Relaxed structures from a DFT study of the gas-phase abstraction Ru(PhEt)(chd) + OH → Ru(cyclo[CH2CHCHCHCHCH])(PhEt) + H2O; PhEt: ethylbenzene, chd: 1,3-cyclohexadiene

They can include metastable forms and fragments. Learned potentials proposed many of the starting structures.

The reactants' complex (14 C, 19 H, 1 O and 1 Ru atoms, doublet), relaxed in ωB97X-D3(BJ):
35
pbc="F F F"
Ru -0.008 0.391 -0.332
C 1.149 -2.927 -1.409
H 0.314 -2.789 -0.706
H 2.089 -2.742 -0.866
H 1.163 -3.973 -1.752
C 0.983 -1.978 -2.597
H 1.814 -2.109 -3.312
H 0.06 -2.231 -3.14
C 0.921 -0.517 -2.209
C 1.925 0.07 -1.403
H 2.787 -0.52 -1.084
C 1.816 1.433 -0.997
H 2.581 1.867 -0.349
C 0.712 2.221 -1.412
H 0.629 3.256 -1.075
C -0.324 1.644 -2.18
H -1.201 2.227 -2.465
C -0.23 0.267 -2.523
H -1.069 -0.216 -3.029
C -0.224 -0.737 2.577
H 0.293 -1.64 2.917
C 0.537 0.226 1.752
H 1.627 0.138 1.806
C -0.042 1.5 1.496
H 0.641 2.351 1.397
C -1.365 1.866 2.142
H -1.121 2.36 3.103
H -1.899 2.616 1.536
C -2.28 0.666 2.414
H -3.061 0.946 3.14
H -2.803 0.388 1.482
C -1.511 -0.535 2.909
H -2.037 -1.274 3.524
O -1.402 -0.959 -0.129
H -1.466 -1.285 0.777
